Relaxed structures from a DFT study of P on N's site at the threading mixed (a+c) dislocation in GaN (P63mc)

They can include metastable forms and reference structures, such as a clean host or a free molecule. Learned potentials proposed many of the starting structures, and made any amorphous part.

The defect in the dipole's cell (Ga336N335P), relaxed in r2SCAN:
672
Lattice="19.2073 -19.3712 2.4399 18.9034 19.3712 -3.2153 0 0 10.3674" pbc="T T T"
N 21.718 9.216 -1.755
N 16.992 11.99 -1.799
N 23.351 11.994 -1.761
N 20.193 11.984 -1.705
Ga 13.702 10.137 -1.58
N 18.807 14.772 -1.55
N 21.963 14.762 -1.578
Ga 28.042 7.451 -1.499
N 15.665 14.839 -1.541
Ga 26.455 10.163 -1.357
N 20.674 17.54 -1.344
N 17.516 17.583 -1.278
Ga 24.916 7.424 -1.194
Ga 16.91 10.111 -1.243
Ga 23.308 10.157 -1.157
Ga 15.404 12.942 -1.202
Ga 24.951 12.915 -1.157
Ga 26.621 4.717 -1.13
Ga 18.553 7.348 -1.132
Ga 21.761 7.388 -1.077
Ga 20.127 10.131 -1.115
Ga 18.609 12.899 -1.05
Ga 21.797 12.906 -1.041
Ga 20.334 4.614 -0.922
Ga 23.508 4.65 -0.948
Ga 20.42 15.676 -0.851
Ga 28.598 2.088 -0.802
Ga 17.277 15.706 -0.812
Ga 22.292 1.869 -0.664
Ga 25.448 1.923 -0.728
Ga 19.134 1.826 -0.646
Ga 19.141 18.466 -0.601
Ga 30.34 -0.51 -0.479
Ga 35.387 1.016 -0.506
Ga 32.222 1.277 -0.532
Ga 27.316 -0.774 -0.422
N 7.086 4.636 -0.279
N 32.575 4.786 -0.343
Ga 29.354 -3.392 -0.073
Ga 12.853 0.54 -0.13
Ga 34.179 3.799 -0.059
N 10.361 4.571 -0.119
N 8.86 7.379 -0.095
Ga 9.893 0.842 0.04
N 10.522 10.171 0.014
Ga 3.593 0.925 0.102
Ga 6.75 0.914 0.064
N 12.123 7.311 0.195
Ga 16.78 -3.797 0.301
Ga 5.454 3.697 0.281
Ga 8.663 3.664 0.334
N 29.556 4.802 0.278
N 13.728 4.401 0.397
Ga 7.209 6.464 0.438
N 27.98 7.473 0.441
N 13.741 10.146 0.398
Ga 31.391 -6.352 0.617
Ga 11.934 3.572 0.553
Ga 10.43 6.408 0.62
N 15.338 7.274 0.588
N 26.408 10.185 0.587
N 12.201 -4.773 0.728
Ga 31.19 4.093 0.741
N 16.928 10.125 0.725
Ga 15.393 -6.585 0.829
N 26.597 4.691 0.813
N 18.57 7.333 0.832
N 24.894 7.42 0.751
Ga 12.082 9.192 0.826
N 20.123 10.139 0.842
N 23.283 10.169 0.794
N 24.902 12.949 0.791
N 15.406 12.975 0.765
N 10.644 -7.437 0.893
N 17.128 4.504 0.918
Ga 29.606 6.609 0.896
N 21.762 7.378 0.877
N 18.591 12.924 0.912
N 21.763 12.932 0.913
N 20.36 4.585 1.038
N 23.521 4.627 1.003
Ga 13.679 6.283 1.006
Ga 13.843 -9.267 1.08
Ga 28.02 9.276 1.072
Ga 13.746 12 1.051
N 17.176 15.736 1.142
N 20.355 15.712 1.104
Ga 13.842 -4.058 1.182
N 25.486 1.882 1.23
N 28.654 2.008 1.15
Ga 15.29 9.157 1.195
N 7.557 -7.388 1.253
Ga 12.276 -6.583 1.339
N 9.234 -4.668 1.281
N 33.614 -1.551 1.26
N 16.005 1.64 1.337
N 19.16 1.784 1.313
N 22.322 1.839 1.293
Ga 26.503 6.533 1.318
N 30.336 -0.532 1.445
N 32.261 1.338 1.408
Ga 28.196 3.836 1.408
Ga 16.957 6.396 1.404
Ga 18.518 9.198 1.429
Ga 24.883 9.249 1.356
Ga 16.956 11.977 1.426
N 19.076 18.503 1.351
Ga 10.693 -9.239 1.51
N 6.18 -4.609 1.526
N 27.349 -0.835 1.523
N 35.407 1.066 1.451
Ga 23.372 6.481 1.521
Ga 21.723 9.225 1.476
Ga 20.174 11.976 1.522
Ga 23.352 11.992 1.473
Ga 33.379 -3.43 1.56
N 11.207 -1.987 1.568
N 21.061 -0.96 1.618
N 24.215 -0.918 1.561
Ga 15.597 3.513 1.57
Ga 20.192 6.451 1.551
Ga 15.506 14.804 1.632
N 8.074 -1.85 1.704
N 14.759 -1.365 1.693
N 17.89 -1.053 1.699
Ga 18.806 3.654 1.73
Ga 25.134 3.737 1.666
Ga 18.751 14.745 1.683
Ga 21.933 14.747 1.654
Ga 9.17 -6.505 1.794
N 26.164 -3.67 1.838
N 4.923 -1.831 1.804
N 12.833 0.568 1.799
Ga 21.994 3.701 1.751
Ga 10.836 -3.823 1.857
N 22.989 -3.708 1.871
N 29.39 -3.547 1.866
Ga 35.24 -0.792 1.949
Ga 27.148 1.041 1.946
N 34.149 3.876 1.873
Ga 17.478 17.547 1.948
Ga 20.638 17.519 1.884
N 19.848 -3.746 1.982
Ga 32.139 -0.572 2.017
N 6.773 0.939 2.018
N 9.907 0.882 1.99
Ga 20.796 0.913 2.045
Ga 23.958 0.954 1.998
Ga 30.368 1.473 2.046
N 23.08 -14.723 2.143
N 21.608 -6.488 2.145
N 24.798 -6.466 2.086
Ga 17.662 0.834 2.083
N 3.616 0.945 2.056
N 19.916 -14.711 2.231
N 24.827 -11.974 2.234
N 23.261 -9.229 2.224
N 28.045 -6.43 2.177
N 16.757 -3.88 2.236
Ga 7.783 -3.708 2.157
Ga 29.028 -1.678 2.224
Ga 14.654 0.579 2.239
Ga 33.87 2.026 2.212
N 5.474 3.715 2.238
N 21.632 -11.978 2.272
N 20.087 -9.247 2.346
N 26.478 -9.212 2.256
Ga 4.662 -3.69 2.3
Ga 22.692 -1.838 2.32
Ga 25.853 -1.79 2.271
N 8.693 3.695 2.296
N 16.795 -14.649 2.433
N 18.477 -11.965 2.449
N 18.463 -6.537 2.353
Ga 19.539 -1.881 2.404
Ga 12.882 -1.401 2.404
Ga 9.718 -1.002 2.397
N 7.219 6.467 2.397
Ga 16.384 -2.034 2.517
Ga 6.543 -0.929 2.482
N 11.97 3.595 2.512
Ga 19.643 -18.436 2.613
N 16.933 -9.254 2.621
N 31.384 -6.357 2.603
Ga 21.461 -4.623 2.638
Ga 24.617 -4.589 2.566
Ga 27.851 -4.514 2.556
Ga 3.384 -0.918 2.55
N 31.066 3.766 2.554
N 10.463 6.418 2.586
Ga 11.571 1.7 2.715
Ga 8.398 1.817 2.738
Ga 5.231 1.851 2.743
Ga 21.491 -15.675 2.764
N 15.336 -11.933 2.773
Ga 23.223 -7.374 2.789
Ga 26.426 -7.335 2.803
N 15.333 -6.557 2.767
Ga 18.372 -4.683 2.834
Ga 2.074 1.856 2.794
N 29.544 6.544 2.833
N 12.114 9.175 2.802
Ga 18.357 -15.656 2.897
Ga 23.225 -12.905 2.854
Ga 21.692 -10.151 2.923
Ga 24.868 -10.129 2.872
Ga 20.078 -7.409 2.926
Ga 7.102 4.604 2.944
Ga 32.674 4.691 2.906
Ga 20.068 -12.909 2.962
Ga 28.076 -10.128 2.976
N 13.785 -9.238 3.019
Ga 29.663 -7.305 3.004
N 13.721 -3.773 3
N 13.741 6.291 2.985
N 27.969 9.245 3.012
N 13.726 12.033 3.013
Ga 18.549 -10.158 3.121
Ga 10.365 4.526 3.094
Ga 8.833 7.346 3.125
Ga 16.942 -12.876 3.207
N 12.204 -11.892 3.216
Ga 16.961 -7.437 3.228
N 15.316 9.164 3.167
Ga 10.434 10.103 3.246
N 12.212 -6.525 3.279
Ga 15.31 -4.718 3.321
N 28.101 3.739 3.348
N 26.449 6.488 3.262
N 24.854 9.233 3.302
Ga 31.478 -4.584 3.412
N 16.983 6.38 3.369
Ga 12.081 7.284 3.406
N 18.526 9.203 3.391
N 21.713 9.218 3.43
N 16.953 12.014 3.394
N 23.345 11.996 3.423
Ga 15.412 -10.139 3.458
N 10.636 -9.205 3.451
N 33.156 -3.557 3.48
N 15.54 3.521 3.511
Ga 29.695 4.75 3.523
N 20.18 6.432 3.508
N 23.338 6.451 3.471
N 20.178 11.99 3.48
Ga 13.832 -12.795 3.619
N 25.068 3.685 3.612
Ga 13.759 4.414 3.632
Ga 13.679 10.143 3.617
N 18.768 14.776 3.639
N 21.948 14.764 3.607
N 15.505 14.906 3.623
Ga 13.837 -7.443 3.674
N 9.107 -6.462 3.737
N 18.766 3.624 3.688
N 21.943 3.66 3.705
Ga 28.041 7.451 3.685
N 10.737 -3.736 3.792
Ga 15.299 7.286 3.8
Ga 26.453 10.163 3.827
N 20.665 17.541 3.838
Ga 12.265 -10.104 3.881
N 35.136 -0.817 3.893
N 27.08 0.985 3.904
Ga 16.894 10.125 3.941
N 17.505 17.584 3.901
Ga 12.351 -4.726 3.975
N 32.119 -0.614 3.955
N 17.613 0.792 4.032
N 20.74 0.866 3.998
N 23.893 0.904 3.954
N 30.302 1.322 3.982
Ga 24.914 7.424 3.989
Ga 23.305 10.158 4.027
Ga 24.948 12.916 4.027
Ga 15.347 12.99 3.965
Ga 10.71 -7.415 4.138
N 7.71 -3.656 4.102
Ga 17.082 4.556 4.131
Ga 26.62 4.714 4.054
Ga 18.548 7.354 4.051
Ga 21.759 7.39 4.107
Ga 20.12 10.135 4.069
Ga 18.589 12.904 4.139
Ga 21.788 12.908 4.143
N 25.783 -1.842 4.228
N 28.936 -1.746 4.182
N 14.614 0.551 4.172
N 33.854 2.083 4.159
Ga 23.508 4.65 4.235
N 4.599 -3.648 4.25
N 22.628 -1.888 4.274
N 12.824 -1.324 4.339
Ga 20.332 4.616 4.261
Ga 17.204 15.709 4.337
Ga 20.399 15.678 4.33
N 19.48 -1.937 4.359
N 6.48 -0.88 4.437
N 9.655 -0.948 4.356
Ga 28.6 2.076 4.384
Ga 7.582 -7.386 4.495
Ga 9.262 -4.691 4.526
N 24.528 -4.638 4.521
N 27.669 -4.602 4.513
N 16.377 -2.114 4.467
Ga 33.495 -1.759 4.48
N 3.322 -0.876 4.503
Ga 19.132 1.827 4.538
Ga 22.29 1.87 4.519
Ga 25.447 1.918 4.454
N 19.662 -18.411 4.568
N 21.386 -4.671 4.588
Ga 15.982 1.718 4.559
Ga 19.132 18.463 4.583
N 21.504 -15.657 4.717
N 23.181 -7.401 4.743
Ga 27.307 -0.8 4.748
Ga 30.313 -0.553 4.703
Ga 35.362 0.988 4.674
Ga 32.215 1.239 4.652
N 11.505 1.788 4.672
N 2.018 1.893 4.746
N 5.184 1.892 4.697
N 8.356 1.867 4.693
N 18.358 -15.625 4.846
N 23.226 -12.896 4.808
N 24.857 -10.139 4.829
N 26.392 -7.376 4.765
N 18.283 -4.744 4.778
Ga 6.17 -4.623 4.763
Ga 11.154 -2.072 4.803
Ga 21.032 -0.921 4.846
Ga 24.181 -0.883 4.79
N 32.579 4.788 4.84
N 20.054 -12.897 4.91
N 21.667 -10.156 4.873
N 28.065 -10.172 4.94
N 20.021 -7.435 4.873
Ga 8.041 -1.882 4.932
Ga 14.729 -1.282 4.932
Ga 17.868 -0.991 4.921
N 7.085 4.635 4.906
N 29.596 -7.453 4.957
Ga 4.892 -1.851 5.034
N 16.909 -12.857 5.148
N 18.507 -10.162 5.065
N 30.698 -4.727 5.076
Ga 22.942 -3.677 5.102
Ga 26.076 -3.641 5.067
Ga 29.144 -3.535 5.066
Ga 12.852 0.541 5.054
Ga 34.175 3.786 5.121
N 10.361 4.573 5.065
N 8.855 7.379 5.092
N 16.886 -7.472 5.17
Ga 19.826 -3.708 5.217
Ga 9.892 0.843 5.224
Ga 6.748 0.914 5.248
N 10.498 10.178 5.219
Ga 18.136 -17.477 5.336
Ga 24.763 -6.442 5.311
N 15.185 -4.813 5.258
Ga 3.59 0.924 5.286
Ga 23.115 -14.75 5.373
N 15.352 -10.16 5.399
Ga 21.599 -6.463 5.377
Ga 27.972 -6.404 5.383
N 12.123 7.321 5.38
Ga 19.968 -14.744 5.468
Ga 21.66 -11.988 5.506
Ga 24.832 -11.985 5.461
Ga 23.261 -9.221 5.454
Ga 26.451 -9.212 5.477
Ga 16.774 -3.797 5.485
Ga 5.453 3.696 5.466
Ga 8.663 3.665 5.518
N 29.553 4.806 5.461
N 13.761 -12.84 5.558
Ga 20.11 -9.238 5.584
N 13.759 -7.48 5.614
Ga 18.481 -6.509 5.594
N 13.728 4.407 5.582
Ga 7.207 6.463 5.625
N 27.98 7.474 5.625
N 13.72 10.203 5.585
Ga 16.866 -14.697 5.675
Ga 18.526 -11.982 5.689
Ga 31.15 -6.575 5.728
Ga 11.934 3.575 5.738
N 12.2 -10.135 5.82
Ga 10.43 6.413 5.804
N 15.33 7.292 5.772
N 26.407 10.186 5.771
Ga 16.979 -9.265 5.863
N 12.198 -4.773 5.912
Ga 31.191 4.102 5.918
N 24.892 7.421 5.935
N 16.92 10.135 5.905
N 15.386 13.02 5.939
Ga 15.4 -11.968 6.015
Ga 15.39 -6.585 6.013
N 26.595 4.693 5.996
N 18.566 7.338 6.014
Ga 12.078 9.21 6.007
N 20.119 10.141 6.025
N 23.282 10.169 5.977
N 24.901 12.948 5.975
N 10.642 -7.437 6.077
N 17.125 4.51 6.101
Ga 29.605 6.612 6.08
N 21.76 7.38 6.061
N 18.582 12.928 6.098
N 21.76 12.932 6.097
N 20.358 4.587 6.221
N 23.518 4.629 6.186
Ga 13.677 6.291 6.191
Ga 13.662 12.112 6.207
Ga 13.841 -9.268 6.263
N 28.655 2.013 6.335
Ga 28.019 9.276 6.256
N 20.365 15.716 6.285
N 17.197 15.756 6.3
N 7.554 -7.387 6.438
Ga 13.839 -4.058 6.367
N 25.48 1.888 6.411
Ga 15.274 9.185 6.375
Ga 12.271 -11.93 6.459
Ga 12.274 -6.583 6.523
N 9.23 -4.667 6.465
N 33.569 -1.663 6.459
N 16.005 1.642 6.52
N 19.158 1.786 6.496
N 22.319 1.84 6.476
Ga 26.503 6.535 6.502
Ga 24.882 9.25 6.539
N 19.09 18.508 6.536
N 30.325 -0.533 6.625
N 35.392 1.053 6.627
N 32.264 1.327 6.588
Ga 28.197 3.841 6.589
Ga 16.953 6.404 6.586
Ga 18.513 9.203 6.612
Ga 16.935 11.983 6.6
Ga 10.692 -9.239 6.694
N 6.174 -4.608 6.71
N 24.206 -0.914 6.744
N 27.325 -0.819 6.695
Ga 20.19 6.454 6.734
Ga 23.371 6.483 6.704
Ga 21.721 9.227 6.66
Ga 20.169 11.977 6.705
Ga 23.35 11.992 6.657
N 11.206 -1.986 6.752
N 21.056 -0.959 6.802
Ga 15.596 3.516 6.754
Ga 25.131 3.741 6.849
Ga 21.937 14.747 6.837
N 8.072 -1.85 6.888
N 14.758 -1.364 6.877
N 17.888 -1.052 6.883
Ga 18.805 3.656 6.913
Ga 21.992 3.702 6.935
Ga 15.608 14.797 6.878
Ga 18.764 14.753 6.856
Ga 9.167 -6.504 6.978
Ga 30.989 -4.291 7.036
Ga 10.834 -3.822 7.041
N 26.132 -3.664 7.031
N 29.208 -3.479 7.017
Ga 33.191 -3.483 7.022
N 4.919 -1.83 6.988
N 12.832 0.57 6.983
N 22.974 -3.706 7.057
Ga 35.211 -0.815 7.097
Ga 27.139 1.054 7.125
N 34.149 3.871 7.054
Ga 20.647 17.521 7.067
Ga 17.494 17.559 7.13
N 19.842 -3.746 7.167
Ga 32.131 -0.582 7.188
N 3.614 0.946 7.24
N 6.771 0.941 7.202
N 9.906 0.883 7.175
Ga 20.794 0.915 7.229
Ga 23.955 0.957 7.182
Ga 30.376 1.488 7.229
N 18.07 -17.449 7.287
N 23.078 -14.725 7.327
N 21.602 -6.489 7.329
N 24.785 -6.465 7.271
Ga 7.779 -3.707 7.34
Ga 17.661 0.835 7.267
N 19.911 -14.716 7.416
N 24.825 -11.976 7.419
N 23.257 -9.231 7.408
N 26.472 -9.212 7.44
N 28.014 -6.407 7.355
N 16.754 -3.88 7.421
Ga 28.983 -1.612 7.416
Ga 14.654 0.58 7.422
Ga 33.869 2.021 7.396
N 5.478 3.721 7.423
N 21.63 -11.981 7.456
N 20.085 -9.248 7.53
N 18.46 -6.538 7.537
Ga 4.654 -3.689 7.483
Ga 22.687 -1.836 7.506
Ga 25.84 -1.783 7.458
N 8.694 3.699 7.48
N 16.791 -14.656 7.617
N 18.475 -11.968 7.633
Ga 19.536 -1.881 7.589
Ga 12.88 -1.4 7.588
Ga 9.716 -1.001 7.581
N 7.232 6.486 7.584
N 31.239 -6.32 7.668
Ga 16.383 -2.033 7.701
Ga 3.379 -0.918 7.733
Ga 6.541 -0.928 7.665
N 11.969 3.598 7.697
N 31.069 3.766 7.728
Ga 19.635 -18.441 7.798
N 16.932 -9.255 7.805
Ga 21.454 -4.624 7.824
Ga 24.598 -4.589 7.754
Ga 27.786 -4.513 7.787
N 10.468 6.428 7.77
Ga 21.488 -15.678 7.949
Ga 11.57 1.702 7.899
Ga 8.397 1.82 7.921
Ga 5.231 1.854 7.926
Ga 23.224 -12.906 8.039
N 15.337 -11.933 7.956
Ga 23.218 -7.375 7.973
Ga 26.418 -7.335 7.983
N 15.332 -6.557 7.951
Ga 18.369 -4.684 8.018
Ga 2.071 1.856 7.977
N 29.546 6.544 8.017
N 12.133 9.187 7.98
Ga 18.35 -15.665 8.081
Ga 20.065 -12.913 8.146
Ga 21.69 -10.153 8.107
Ga 24.865 -10.129 8.057
Ga 20.075 -7.411 8.11
Ga 7.107 4.615 8.128
Ga 32.676 4.688 8.089
Ga 28.069 -10.126 8.171
N 13.785 -9.238 8.203
Ga 29.657 -7.271 8.209
N 13.72 -3.773 8.185
N 13.742 6.293 8.169
N 27.971 9.245 8.196
N 13.807 12.012 8.207
Ga 18.548 -10.16 8.305
Ga 10.365 4.533 8.278
Ga 8.851 7.377 8.308
N 15.335 9.153 8.347
Ga 16.941 -12.881 8.391
N 12.205 -11.893 8.4
Ga 16.96 -7.438 8.412
N 26.45 6.49 8.445
Ga 10.497 10.186 8.419
N 12.212 -6.525 8.462
Ga 15.309 -4.719 8.505
N 28.102 3.747 8.529
N 24.856 9.233 8.486
Ga 15.412 -10.139 8.642
N 10.636 -9.205 8.634
N 16.988 6.376 8.552
Ga 12.083 7.295 8.588
N 18.538 9.194 8.573
N 15.54 3.521 8.694
Ga 29.699 4.75 8.707
N 20.184 6.428 8.691
N 23.34 6.451 8.655
Ga 13.834 -12.795 8.803
N 25.069 3.689 8.795
Ga 13.758 4.415 8.815
Ga 13.837 -7.443 8.858
N 9.107 -6.462 8.921
N 18.767 3.622 8.872
N 21.945 3.659 8.888
N 10.737 -3.737 8.976
N 35.19 -0.766 9.048
Ga 15.304 7.281 8.981
Ga 12.265 -10.104 9.065
N 33.227 -3.48 9.105
N 32.139 -0.563 9.121
N 23.897 0.905 9.138
N 27.079 1 9.084
Ga 12.35 -4.727 9.158
N 17.614 0.791 9.216
N 20.743 0.864 9.182
N 30.311 1.36 9.168
Ga 10.71 -7.416 9.322
N 7.712 -3.657 9.286
N 33.869 2.1 9.346
Ga 17.084 4.554 9.314
N 4.602 -3.648 9.433
N 25.806 -1.833 9.414
N 28.948 -1.667 9.365
N 14.616 0.55 9.355
N 19.486 -1.937 9.543
N 22.64 -1.888 9.459
N 12.825 -1.324 9.522
N 9.656 -0.948 9.539
N 6.482 -0.88 9.62
Ga 7.582 -7.387 9.679
Ga 9.263 -4.692 9.709
N 24.591 -4.624 9.711
N 27.859 -4.535 9.747
N 16.38 -2.114 9.65
Ga 33.575 -1.599 9.699
N 3.328 -0.875 9.686
Ga 15.983 1.717 9.743
N 19.657 -18.413 9.752
N 21.409 -4.667 9.774
N 21.505 -15.656 9.901
N 23.203 -7.391 9.928
N 26.445 -7.34 9.949
Ga 6.171 -4.623 9.946
N 11.506 1.787 9.856
N 2.024 1.896 9.929
N 5.186 1.893 9.88
N 8.357 1.867 9.877
N 18.356 -15.63 10.028
N 23.233 -12.89 9.992
N 24.875 -10.123 10.014
N 18.292 -4.743 9.962
Ga 11.155 -2.072 9.986
Ga 21.04 -0.923 10.03
Ga 24.193 -0.883 9.975
N 20.057 -12.897 10.094
N 21.675 -10.151 10.057
N 28.106 -10.117 10.134
N 20.03 -7.432 10.057
Ga 8.043 -1.882 10.115
Ga 14.731 -1.283 10.115
Ga 17.872 -0.992 10.105
N 18.511 -10.161 10.249
N 29.754 -7.282 10.196
P 31.843 -4.008 10.187
Ga 4.895 -1.851 10.217
N 16.91 -12.859 10.331
Ga 22.974 -3.676 10.286
Ga 26.156 -3.624 10.256
N 16.891 -7.471 10.354
N 15.19 -4.812 10.441
Ga 19.839 -3.708 10.4
Ga 18.128 -17.485 10.514
Ga 24.792 -6.433 10.496
Ga 19.967 -14.745 10.65
Ga 23.117 -14.746 10.557
Ga 24.84 -11.974 10.645
N 15.354 -10.16 10.583
Ga 23.271 -9.214 10.638
Ga 21.611 -6.462 10.561
Ga 28.04 -6.369 10.585
N 13.763 -12.842 10.742
Ga 21.663 -11.986 10.689
Ga 26.473 -9.187 10.663
Ga 20.115 -9.236 10.767
N 13.761 -7.48 10.797
Ga 18.486 -6.509 10.778
Ga 16.866 -14.699 10.858
Ga 18.528 -11.982 10.872
N 12.202 -10.135 11.004
Ga 16.981 -9.264 11.046
Ga 15.401 -11.969 11.199
Ga 12.273 -11.93 11.643
N 18.086 -17.434 12.467
